Relaxed structures: Al0.1875Ga0.8125As/In0.1875Al0.25Ga0.5625As0.9375Sb0.0625 on GaAs(001)

Each layer is strained to the substrate's lattice, and an alloy is one quasirandom cell.

Bulk In0.1875Al0.25Ga0.5625As0.9375Sb0.0625, strained in its (001) plane (4 Al, 15 As, 9 Ga, 3 In and 1 Sb atoms), relaxed in r2SCAN+rVV10:
32
Lattice="7.9917 0 0 0 7.9917 0 0 0 11.7473" pbc="T T T"
In 7.894 3.994 0.635
In 0.005 0.001 0.744
Ga 4.071 3.991 0.658
Al 4.005 0.001 0.752
As 2.097 0.002 2.294
As 5.907 0 2.292
Sb 2.077 4.006 2.254
As 5.89 3.995 2.262
Ga 5.948 2.012 3.698
Ga 5.94 5.98 3.702
Ga 2.039 1.938 3.772
Al 2.028 6.08 3.79
As 7.974 2.068 5.088
As 7.965 5.915 5.092
As 4.011 1.985 5.207
As 4.006 6.007 5.214
Ga 4.012 0.004 6.629
In 7.977 0 6.641
Ga 3.999 3.991 6.612
Ga 7.99 3.987 6.605
As 2.014 3.999 8.047
As 5.981 3.995 8.05
As 2.11 7.987 8.134
As 5.882 7.984 8.137
Ga 2.057 2.015 9.506
Ga 5.944 1.999 9.487
Al 2.06 5.975 9.518
Al 5.947 5.985 9.503
As 7.984 1.969 10.803
As 7.989 6.024 10.8
As 4.018 1.989 11.012
As 4.018 6.003 11.02

A superlattice of the two layers (10 Al, 46 As, 33 Ga, 5 In and 2 Sb atoms), relaxed in r2SCAN:
96
Lattice="7.9917 0 0 0 7.9917 0 0 0 34.5883" pbc="T T T"
Ga 4.021 0.001 0.748
Al 7.96 0 0.703
Ga 3.995 3.995 0.703
Ga 7.986 3.994 0.659
As 1.984 0.001 2.1
As 1.986 3.996 2.093
As 6 3.995 2.101
As 6.003 0.003 2.151
Ga 1.994 1.999 3.513
Ga 5.995 2.01 3.532
Ga 1.994 5.993 3.513
Ga 5.996 5.983 3.529
As 0.003 2.001 4.937
As 3.991 2.003 4.931
As 0.003 5.991 4.936
As 3.991 5.989 4.931
Al 0.001 0 6.336
Ga 3.995 0 6.344
Al 0.003 3.996 6.339
Ga 3.994 3.996 6.348
As 1.994 3.996 7.749
As 6 3.996 7.749
As 1.993 0 7.752
As 6.001 0 7.752
Ga 1.997 2.003 9.161
Ga 5.998 2.001 9.165
Ga 1.997 5.989 9.161
Ga 5.998 5.991 9.165
As 0.006 2 10.588
As 3.995 2.004 10.558
As 0.006 5.991 10.587
As 3.995 5.987 10.558
Ga 3.99 0 11.946
Al 0.016 -0.001 11.995
Ga 0.003 3.996 12.011
Ga 4 3.996 11.973
As 5.974 7.99 13.347
As 2.03 -0.001 13.396
As 2.028 3.996 13.41
As 5.973 3.996 13.406
Ga 2.049 1.994 14.82
Ga 5.959 1.967 14.781
Ga 2.049 5.997 14.821
Ga 5.959 6.023 14.784
As 7.982 1.961 16.113
As 7.983 6.027 16.116
As 4.026 1.961 16.294
As 4.024 6.028 16.297
Ga 4.078 3.992 17.655
In 7.892 3.992 17.675
In 0.006 0 17.797
Al 4.007 0.001 17.799
As 2.1 0.003 19.334
As 5.906 0 19.332
Sb 2.091 4.007 19.268
As 5.88 3.995 19.284
Ga 5.944 2.016 20.723
Ga 5.937 5.976 20.726
Ga 2.042 1.945 20.797
Al 2.031 6.075 20.813
As 7.974 2.071 22.106
As 7.965 5.913 22.109
As 4.011 1.988 22.23
As 4.004 6.006 22.236
Ga 4.01 0.004 23.645
Ga 3.998 3.993 23.63
Ga 7.989 3.989 23.62
In 7.975 0 23.656
As 2.013 3.999 25.057
As 5.98 3.996 25.06
As 2.109 7.987 25.147
As 5.879 7.985 25.152
Ga 2.057 2.018 26.513
Ga 5.942 2.004 26.495
Al 2.059 5.972 26.522
Al 5.942 5.982 26.51
As 7.983 1.972 27.8
As 7.987 6.02 27.794
As 4.015 1.999 28.018
As 4.013 5.991 28.024
Ga 4.063 3.99 29.431
In 7.896 3.995 29.375
In 0.003 0 29.473
Al 4.001 0.001 29.477
As 2.097 0.001 31.009
As 5.9 0.001 31.003
Sb 2.056 4.003 31.021
As 5.904 3.996 31.013
Ga 5.954 1.995 32.423
Ga 5.948 5.998 32.424
Ga 2.017 1.913 32.508
Al 2.011 6.103 32.522
As 7.961 1.974 33.848
As 7.955 6.018 33.85
As 4.009 1.978 33.91
As 4.005 6.015 33.914
